Relaxed structures: P63/mmc Nb4AlC3(0001) on P63mc AlN(0001)A

4 cells of Nb4AlC3(0001) on 4 of AlN(0001)A, with [1-210] along [11-20]; the film is strained by −1.1% and −1.1% in the plane and +1.0% along its normal. The learned potential PET-MAD placed the film on the substrate, for up to three pairs of terminations. DFT then relaxed up to 6 Å on each side of the interface, with the rest of the substrate held and the rest of the film rigid, and the same atoms of each slab alone.

The interface (40 Al, 12 C, 36 N and 16 Nb atoms), relaxed in r2SCAN+rVV10:
104
Lattice="6.2031 0 0 -3.1016 5.3721 0 0 0 46.08" pbc="T T F"
N 1.55 0.866 6.572
N -0.026 3.592 6.571
N 3.122 3.594 6.569
Al -1.552 4.475 7.018
Al 0.213 1.912 7.105
Al 2.885 1.915 7.104
Al 1.548 4.227 7.104
N -0.023 1.776 8.959
N 3.123 1.777 8.958
N -1.551 4.476 8.987
N 1.55 4.501 8.958
Al 1.55 0.866 9.533
Al -0.026 3.595 9.533
Al 3.126 3.595 9.533
Al 4.651 0.894 9.559
N 1.551 0.895 11.43
N 4.652 0.895 11.43
N 0 3.581 11.43
N 3.102 3.581 11.43
Al 0 1.791 12.019
Al 3.102 1.791 12.019
Al -1.551 4.477 12.019
Al 1.551 4.477 12.019
N 0 1.791 13.916
N 3.102 1.791 13.916
N -1.551 4.477 13.916
N 1.551 4.477 13.916
Al 1.551 0.895 14.504
Al 4.652 0.895 14.504
Al 0 3.581 14.504
Al 3.102 3.581 14.504
N 1.551 0.895 16.402
N 4.652 0.895 16.402
N 0 3.581 16.402
N 3.102 3.581 16.402
Al 0 1.791 16.99
Al 3.102 1.791 16.99
Al -1.551 4.477 16.99
Al 1.551 4.477 16.99
N 0 1.791 18.888
N 3.102 1.791 18.888
N -1.551 4.477 18.888
N 1.551 4.477 18.888
Al 1.551 0.895 19.476
Al 4.652 0.895 19.476
Al 0 3.581 19.476
Al 3.102 3.581 19.476
N 1.551 0.895 21.374
N 4.652 0.895 21.374
N 0 3.581 21.374
N 3.102 3.581 21.374
Al 0 1.791 21.962
Al 3.102 1.791 21.962
Al -1.551 4.477 21.962
Al 1.551 4.477 21.962
N 0 1.79 23.88
N 3.102 1.799 23.86
N -1.558 4.472 23.86
N 1.558 4.472 23.86
Al 1.566 0.886 24.436
Al 4.637 0.886 24.437
Al 0 3.599 24.436
Al 3.102 3.581 24.479
N 1.572 0.882 26.326
N 4.631 0.882 26.326
N 0 3.606 26.326
N 3.102 3.581 26.428
Al 0 1.79 26.772
Al 3.102 1.765 27.017
Al -1.529 4.489 27.017
Al 1.53 4.488 27.019
N 0 1.789 28.577
Nb 1.528 0.907 29.668
Nb 4.672 0.91 29.666
Nb -0.004 3.555 29.666
Nb 3.102 3.579 29.687
C 3.1 0 30.911
C 1.556 2.691 30.869
C 4.644 2.69 30.869
C 3.099 5.363 30.869
Nb -0.004 1.792 32.172
Nb 3.099 1.784 32.155
Nb -1.548 4.481 32.155
Nb 1.533 4.485 32.157
C 1.545 0.897 33.517
C 4.653 0.898 33.514
C -0.003 3.577 33.514
C 3.099 3.582 33.535
Nb 3.1 0 34.849
Nb 6.201 0 34.849
Nb 1.549 2.685 34.849
Nb 4.651 2.685 34.849
C -0.001 1.79 36.156
C 3.101 1.79 36.156
C -1.552 4.476 36.156
C 1.55 4.476 36.156
Nb 1.549 0.895 37.346
Nb 4.651 0.895 37.346
Nb -0.001 3.581 37.346
Nb 3.1 3.581 37.346
Al 0.005 0.003 39.569
Al 3.107 0.003 39.569
Al -1.546 2.689 39.569
Al 1.556 2.689 39.569

The strained slab of P63/mmc Nb4AlC3(0001) alone (4 Al, 12 C and 16 Nb atoms), relaxed in r2SCAN+rVV10:
32
Lattice="6.2031 0 0 -3.1016 5.3721 0 0 0 23.04" pbc="T T F"
Nb 1.549 0.894 6.601
Nb 4.651 0.894 6.601
Nb -0.001 3.58 6.601
Nb 3.1 3.58 6.601
C 1.55 2.684 7.741
C 4.652 2.684 7.741
C -0.001 5.37 7.741
C 3.101 5.37 7.741
Nb -0.001 1.789 9.066
Nb 3.1 1.789 9.066
Nb -1.552 4.475 9.066
Nb 1.55 4.475 9.066
C 1.549 0.894 10.417
C 4.651 0.894 10.417
C -0.002 3.58 10.417
C 3.1 3.58 10.417
Nb 1.549 2.685 11.747
Nb 4.65 2.685 11.747
Nb -0.002 5.371 11.747
Nb 3.1 5.371 11.747
C -0.001 1.789 13.055
C 3.101 1.789 13.055
C -1.552 4.475 13.055
C 1.55 4.475 13.055
Nb 1.549 0.894 14.244
Nb 4.651 0.894 14.244
Nb -0.002 3.58 14.244
Nb 3.1 3.58 14.244
Al 0.005 0.002 16.468
Al 3.106 0.002 16.468
Al -1.546 2.688 16.468
Al 1.556 2.688 16.468

The interface (40 Al, 12 C, 36 N and 16 Nb atoms), relaxed in r2SCAN+rVV10:
104
Lattice="6.2031 0 0 -3.1016 5.3721 0 0 0 46.08" pbc="T T F"
Al 4.652 2.683 6.522
N 4.652 1.018 7.363
N -0.111 3.517 7.367
N 3.21 3.516 7.366
N 1.548 0.893 7.608
Al 1.549 4.474 7.765
Al 0.085 1.739 8.124
Al 3.015 1.738 8.124
Al -1.552 4.575 8.123
N 1.549 4.475 9.781
N -0.009 1.795 9.987
N 3.11 1.794 9.988
N -1.552 4.465 9.988
Al 1.55 0.893 10.541
Al 4.651 0.88 10.524
Al 0.01 3.589 10.523
Al 3.088 3.586 10.521
N 1.551 0.895 12.418
N 4.652 0.895 12.418
N 0 3.581 12.418
N 3.102 3.581 12.418
Al 0 1.791 13.006
Al 3.102 1.791 13.006
Al -1.551 4.477 13.006
Al 1.551 4.477 13.006
N 0 1.791 14.903
N 3.102 1.791 14.903
N -1.551 4.477 14.903
N 1.551 4.477 14.903
Al 1.551 0.895 15.492
Al 4.652 0.895 15.492
Al 0 3.581 15.492
Al 3.102 3.581 15.492
N 1.551 0.895 17.389
N 4.652 0.895 17.389
N 0 3.581 17.389
N 3.102 3.581 17.389
Al 0 1.791 17.978
Al 3.102 1.791 17.978
Al -1.551 4.477 17.978
Al 1.551 4.477 17.978
N 0 1.791 19.875
N 3.102 1.791 19.875
N -1.551 4.477 19.875
N 1.551 4.477 19.875
Al 1.551 0.895 20.464
Al 4.652 0.895 20.464
Al 0 3.581 20.464
Al 3.102 3.581 20.464
N 1.551 0.895 22.361
N 4.652 0.895 22.361
N 0 3.581 22.361
N 3.102 3.581 22.361
Al 1.551 4.477 22.939
Al -0.008 1.795 22.952
Al 3.11 1.795 22.952
Al -1.551 4.467 22.952
N 1.55 4.477 24.81
N -0.01 1.796 24.859
N 3.111 1.796 24.858
N -1.551 4.465 24.858
Al 1.551 0.895 25.336
Al 4.652 0.849 25.476
Al 0.04 3.605 25.477
Al 3.061 3.605 25.475
N 1.551 0.895 27.244
N 4.652 0.897 27.342
N -0.002 3.581 27.342
N 3.102 3.581 27.339
Al -0.012 1.798 27.608
Al 3.114 1.799 27.609
Al -1.552 4.462 27.609
Nb 1.553 0.894 29.734
Nb 4.654 0.878 29.68
Nb 0.016 3.589 29.68
Nb 3.086 3.591 29.684
C -1.55 2.686 30.859
C 1.552 2.697 30.906
C 0.013 5.365 30.905
C 3.092 5.366 30.905
Nb -0.003 1.792 32.183
Nb 3.102 1.793 32.185
Nb -1.552 4.475 32.185
Nb 1.549 4.478 32.194
C 1.554 0.894 33.546
C 4.655 0.894 33.542
C 0.003 3.58 33.542
C 3.105 3.58 33.542
Nb -1.545 2.683 34.876
Nb 1.556 2.683 34.876
Nb -3.096 5.369 34.876
Nb 0.006 5.369 34.876
C 0.007 1.787 36.184
C 3.108 1.787 36.184
C -1.544 4.473 36.184
C 1.557 4.473 36.184
Nb 1.557 0.892 37.373
Nb 4.658 0.892 37.373
Nb 0.006 3.578 37.373
Nb 3.107 3.578 37.373
Al 0.012 0 39.596
Al 3.114 0 39.596
Al -1.538 2.686 39.596
Al 1.563 2.686 39.596

The interface (40 Al, 12 C, 36 N and 16 Nb atoms), relaxed in r2SCAN+rVV10:
104
Lattice="6.2031 0 0 -3.1016 5.3721 0 0 0 46.08" pbc="T T F"
N 1.55 0.866 6.67
N -0.026 3.592 6.669
N 3.122 3.594 6.666
Al -1.552 4.475 7.116
Al 0.213 1.912 7.202
Al 2.885 1.915 7.201
Al 1.548 4.227 7.201
N -0.023 1.776 9.057
N 3.123 1.777 9.055
N -1.551 4.476 9.085
N 1.55 4.501 9.056
Al 1.55 0.866 9.631
Al -0.026 3.595 9.631
Al 3.126 3.595 9.631
Al 4.651 0.894 9.657
N 1.551 0.895 11.528
N 4.652 0.895 11.528
N 0 3.581 11.528
N 3.102 3.581 11.528
Al 0 1.791 12.116
Al 3.102 1.791 12.116
Al -1.551 4.477 12.116
Al 1.551 4.477 12.116
N 0 1.791 14.014
N 3.102 1.791 14.014
N -1.551 4.477 14.014
N 1.551 4.477 14.014
Al 1.551 0.895 14.602
Al 4.652 0.895 14.602
Al 0 3.581 14.602
Al 3.102 3.581 14.602
N 1.551 0.895 16.5
N 4.652 0.895 16.5
N 0 3.581 16.5
N 3.102 3.581 16.5
Al 0 1.791 17.088
Al 3.102 1.791 17.088
Al -1.551 4.477 17.088
Al 1.551 4.477 17.088
N 0 1.791 18.985
N 3.102 1.791 18.985
N -1.551 4.477 18.985
N 1.551 4.477 18.985
Al 1.551 0.895 19.574
Al 4.652 0.895 19.574
Al 0 3.581 19.574
Al 3.102 3.581 19.574
N 1.551 0.895 21.471
N 4.652 0.895 21.471
N 0 3.581 21.471
N 3.102 3.581 21.471
Al 0 1.791 22.06
Al 3.102 1.791 22.06
Al -1.551 4.477 22.06
Al 1.551 4.477 22.06
N 0.001 1.79 23.959
N 3.102 1.785 23.963
N -1.547 4.478 23.964
N 1.549 4.477 23.964
Al 1.547 0.896 24.549
Al 4.657 0.896 24.549
Al 0.001 3.576 24.549
Al 3.103 3.579 24.532
N 3.104 3.576 26.421
N 1.537 0.901 26.46
N 4.668 0.9 26.46
N 0.002 3.567 26.46
Al 0 1.791 27.09
Al 3.102 1.777 27.057
Al -1.544 4.479 27.057
Al 1.548 4.478 27.056
N -0.005 1.801 29.026
Al 3.095 0.017 29.599
Al 1.621 2.747 29.609
Al 4.574 2.744 29.607
Al 3.095 5.293 29.609
Nb -0.005 1.805 31.87
Nb 3.097 1.801 31.886
Nb -1.551 4.493 31.886
Nb 1.542 4.494 31.886
C 1.538 0.915 33.083
C 4.654 0.915 33.083
C -0.006 3.587 33.083
C 3.095 3.597 33.083
Nb -0.008 0.016 34.388
Nb 3.093 0.016 34.392
Nb -1.558 2.701 34.387
Nb 1.542 2.701 34.388
C -0.005 1.805 35.735
C 3.097 1.805 35.735
C -1.556 4.491 35.735
C 1.546 4.491 35.735
Nb 1.547 0.912 37.043
Nb 4.648 0.912 37.043
Nb -0.004 3.598 37.043
Nb 3.098 3.598 37.043
C -0.005 0.014 38.43
C 3.097 0.014 38.43
C -1.556 2.7 38.43
C 1.546 2.7 38.43
Nb -0.004 1.806 39.549
Nb 3.098 1.806 39.549
Nb -1.555 4.492 39.549
Nb 1.547 4.492 39.549

The strained slab of P63/mmc Nb4AlC3(0001) alone (4 Al, 12 C and 16 Nb atoms), relaxed in r2SCAN+rVV10:
32
Lattice="6.2031 0 0 -3.1016 5.3721 0 0 0 23.04" pbc="T T F"
Al 0.006 0.002 6.551
Al 3.108 0.002 6.551
Al -1.545 2.688 6.551
Al 1.557 2.688 6.551
Nb 0.004 1.794 8.801
Nb 3.106 1.794 8.801
Nb -1.547 4.48 8.801
Nb 1.555 4.48 8.801
C 1.555 0.898 10.01
C 4.657 0.898 10.01
C 0.005 3.584 10.01
C 3.106 3.584 10.01
Nb 0.003 0.003 11.313
Nb 3.105 0.003 11.313
Nb -1.548 2.689 11.313
Nb 1.554 2.689 11.313
C 0.004 1.793 12.656
C 3.106 1.793 12.656
C -1.546 4.479 12.656
C 1.555 4.479 12.656
Nb 1.556 0.901 13.964
Nb 4.658 0.901 13.964
Nb 0.005 3.587 13.964
Nb 3.107 3.587 13.964
C 0.004 0.003 15.351
C 3.106 0.003 15.351
C -1.547 2.689 15.351
C 1.555 2.689 15.351
Nb 0.005 1.795 16.47
Nb 3.107 1.795 16.47
Nb -1.546 4.481 16.47
Nb 1.556 4.481 16.47
